Relaxed surfaces of LaO3Bi2N (P21/m)

Miller indices refer to the conventional cell with roughly a = 6.9 Å, b = 4.0 Å, c = 9.7 Å, beta = 103.7°. A slab's termination, or an adsorbate's site, needn't be the most stable one. Unless it was free, the lattice is the bulk crystal's, which may come from another functional.

A (001) slab (4 Bi, 2 La, 2 N and 6 O atoms), relaxed in RPBE:
14
Lattice="3.9472 0 0 0 6.9635 0 0 0 21.8733" pbc="T T F"
Bi 2.96 0.575 7.81
Bi 0.987 4.131 7.794
N 2.96 5.313 7.856
O 0.987 1.653 8.249
O 2.96 0.551 9.982
O 0.987 4.08 9.954
La 0.987 1.728 10.891
La 2.96 5.236 10.982
O 2.96 2.883 11.92
O 0.987 6.413 11.892
O 2.96 5.311 13.625
N 0.987 1.65 14.018
Bi 2.96 2.832 14.08
Bi 0.987 6.389 14.063

A (001) slab with O added as an adsorbate (8 Bi, 4 La, 4 N and 13 O atoms), relaxed in RPBE with the first 16 atoms held:
29
Lattice="-7.8944 0 0 -3.9472 -6.9635 0 0 0 21.8733" pbc="T T F"
Bi -6.908 -2.832 6.544
Bi -2.96 -2.832 6.544
Bi -8.881 -6.389 6.56
Bi -4.934 -6.389 6.56
N -4.934 -1.65 6.606
N -0.987 -1.65 6.606
O -10.855 -5.311 6.999
O -6.908 -5.311 6.999
O -8.881 -6.413 8.732
O -4.934 -6.413 8.732
O -6.908 -2.883 8.704
O -2.96 -2.883 8.704
La -10.855 -5.236 9.641
La -6.908 -5.236 9.641
La -4.934 -1.728 9.732
La -0.987 -1.728 9.732
O -4.909 -4.093 10.637
O -8.904 -4.075 10.707
O -2.975 -0.562 10.659
O -6.902 -0.53 10.673
O -4.954 -1.717 12.415
O -0.987 -1.643 12.389
N -6.88 -5.292 12.718
Bi -2.954 -0.561 12.818
N -10.789 -5.345 12.851
Bi -8.8 -4.113 12.885
Bi -4.928 -4.117 12.869
Bi -6.897 -0.645 12.881
O -3.185 -5.308 14.305

A (001) slab with O added as an adsorbate (8 Bi, 4 La, 4 N and 13 O atoms), relaxed in RPBE with the first 16 atoms held:
29
Lattice="-7.8944 0 0 -3.9472 -6.9635 0 0 0 21.8733" pbc="T T F"
Bi -6.908 -2.832 6.544
Bi -2.96 -2.832 6.544
Bi -8.881 -6.389 6.56
Bi -4.934 -6.389 6.56
N -4.934 -1.65 6.606
N -0.987 -1.65 6.606
O -10.855 -5.311 6.999
O -6.908 -5.311 6.999
O -8.881 -6.413 8.732
O -4.934 -6.413 8.732
O -6.908 -2.883 8.704
O -2.96 -2.883 8.704
La -10.855 -5.236 9.641
La -6.908 -5.236 9.641
La -4.934 -1.728 9.732
La -0.987 -1.728 9.732
O -2.928 -0.582 10.611
O -6.909 -0.526 10.635
O -4.927 -4.066 10.68
O -8.912 -4.11 10.845
O -4.908 -1.58 12.248
O -0.952 -1.579 12.296
N -6.718 -5.438 12.494
N -3.108 -5.352 12.761
Bi -4.952 -4.129 12.843
Bi -2.926 -0.653 12.798
Bi -6.892 -0.593 12.798
Bi -9.292 -3.954 12.956
O -7.588 -5.149 13.669

A (001) slab with O added as an adsorbate (8 Bi, 4 La, 4 N and 13 O atoms), relaxed in RPBE with the first 16 atoms held:
29
Lattice="-7.8944 0 0 -3.9472 -6.9635 0 0 0 21.8733" pbc="T T F"
Bi -6.908 -2.832 6.544
Bi -2.96 -2.832 6.544
Bi -8.881 -6.389 6.56
Bi -4.934 -6.389 6.56
N -4.934 -1.65 6.606
N -0.987 -1.65 6.606
O -10.855 -5.311 6.999
O -6.908 -5.311 6.999
O -8.881 -6.413 8.732
O -4.934 -6.413 8.732
O -6.908 -2.883 8.704
O -2.96 -2.883 8.704
La -10.855 -5.236 9.641
La -6.908 -5.236 9.641
La -4.934 -1.728 9.732
La -0.987 -1.728 9.732
O -8.883 -4.069 10.53
O -4.933 -4.117 10.702
O -7.001 -0.529 10.712
O -2.865 -0.531 10.71
O -4.933 -1.609 12.227
Bi -8.881 -4.164 12.668
O -8.88 -2.09 12.675
O -4.933 -6.41 12.839
N -7.085 -5.157 12.845
N -10.678 -5.155 12.857
Bi -4.935 -4.199 12.866
Bi -6.924 -0.516 12.876
Bi -2.944 -0.517 12.875

A (001) slab with O added as an adsorbate (8 Bi, 4 La, 4 N and 13 O atoms), relaxed in RPBE with the first 16 atoms held:
29
Lattice="-7.8944 0 0 -3.9472 -6.9635 0 0 0 21.8733" pbc="T T F"
Bi -6.908 -2.832 6.544
Bi -2.96 -2.832 6.544
Bi -8.881 -6.389 6.56
Bi -4.934 -6.389 6.56
N -4.934 -1.65 6.606
N -0.987 -1.65 6.606
O -10.855 -5.311 6.999
O -6.908 -5.311 6.999
O -8.881 -6.413 8.732
O -4.934 -6.413 8.732
O -6.908 -2.883 8.704
O -2.96 -2.883 8.704
La -10.855 -5.236 9.641
La -6.908 -5.236 9.641
La -4.934 -1.728 9.732
La -0.987 -1.728 9.732
O -6.918 -0.568 10.645
O -2.932 -0.551 10.625
O -5.012 -4.05 10.744
O -8.846 -4.11 10.756
O -0.963 -1.686 12.264
O -4.918 -1.352 12.348
N -10.889 -5.303 12.55
Bi -2.895 -0.759 12.804
Bi -6.903 -0.524 12.819
Bi -4.868 -4.215 12.935
Bi -9.117 -3.982 12.941
N -6.557 -5.704 13.339
O -2.949 -2.715 13.714

A (001) slab with CO added as an adsorbate (8 Bi, 1 C, 4 La, 4 N and 13 O atoms), relaxed in RPBE with the first 16 atoms held:
30
Lattice="-7.8944 0 0 -3.9472 -6.9635 0 0 0 21.8733" pbc="T T F"
Bi -6.908 -2.832 6.544
Bi -2.96 -2.832 6.544
Bi -8.881 -6.389 6.56
Bi -4.934 -6.389 6.56
N -4.934 -1.65 6.606
N -0.987 -1.65 6.606
O -10.855 -5.311 6.999
O -6.908 -5.311 6.999
O -8.881 -6.413 8.732
O -4.934 -6.413 8.732
O -6.908 -2.883 8.704
O -2.96 -2.883 8.704
La -10.855 -5.236 9.641
La -6.908 -5.236 9.641
La -4.934 -1.728 9.732
La -0.987 -1.728 9.732
O -2.979 -0.588 10.593
O -8.964 -4.055 10.749
O -4.83 -4.149 10.753
O -6.922 -0.454 10.775
O -4.889 -1.703 12.256
O -1.075 -1.6 12.266
N -6.923 -5.371 12.395
Bi -2.974 -0.575 12.795
Bi -5.243 -4.067 12.917
Bi -8.533 -3.945 12.894
Bi -6.926 -0.96 12.911
N -4.482 -6.105 14.431
C -3.927 -5.821 15.483
O -3.367 -5.549 16.507

A (001) slab with CO added as an adsorbate (8 Bi, 1 C, 4 La, 4 N and 13 O atoms), relaxed in RPBE with the first 16 atoms held:
30
Lattice="-7.8944 0 0 -3.9472 -6.9635 0 0 0 21.8733" pbc="T T F"
Bi -6.908 -2.832 6.544
Bi -2.96 -2.832 6.544
Bi -8.881 -6.389 6.56
Bi -4.934 -6.389 6.56
N -4.934 -1.65 6.606
N -0.987 -1.65 6.606
O -10.855 -5.311 6.999
O -6.908 -5.311 6.999
O -8.881 -6.413 8.732
O -4.934 -6.413 8.732
O -6.908 -2.883 8.704
O -2.96 -2.883 8.704
La -10.855 -5.236 9.641
La -6.908 -5.236 9.641
La -4.934 -1.728 9.732
La -0.987 -1.728 9.732
O -6.908 -0.549 10.643
O -2.96 -0.549 10.642
O -8.882 -4.082 10.671
O -4.933 -4.081 10.67
O -4.934 -1.652 12.373
O -0.987 -1.655 12.373
N -10.856 -5.313 12.779
N -6.908 -5.311 12.774
Bi -8.881 -4.13 12.832
Bi -4.935 -4.129 12.831
Bi -6.908 -0.576 12.814
Bi -2.96 -0.575 12.813
C -3.411 -4.304 16.979
O -3.329 -5.301 17.527

A (001) slab (8 Bi, 4 La, 4 N and 12 O atoms), relaxed in RPBE with the first 16 atoms held:
28
Lattice="-7.8944 0 0 -3.9472 -6.9635 0 0 0 21.8733" pbc="T T F"
Bi -6.908 -2.832 6.544
Bi -2.96 -2.832 6.544
Bi -8.881 -6.389 6.56
Bi -4.934 -6.389 6.56
N -4.934 -1.65 6.606
N -0.987 -1.65 6.606
O -10.855 -5.311 6.999
O -6.908 -5.311 6.999
O -8.881 -6.413 8.732
O -4.934 -6.413 8.732
O -6.908 -2.883 8.704
O -2.96 -2.883 8.704
La -10.855 -5.236 9.641
La -6.908 -5.236 9.641
La -4.934 -1.728 9.732
La -0.987 -1.728 9.732
O -6.908 -0.549 10.643
O -2.96 -0.549 10.642
O -8.882 -4.082 10.671
O -4.933 -4.081 10.67
O -4.934 -1.652 12.373
O -0.987 -1.655 12.373
N -10.856 -5.313 12.779
N -6.908 -5.311 12.774
Bi -8.881 -4.13 12.832
Bi -4.935 -4.129 12.831
Bi -6.908 -0.576 12.814
Bi -2.96 -0.575 12.813
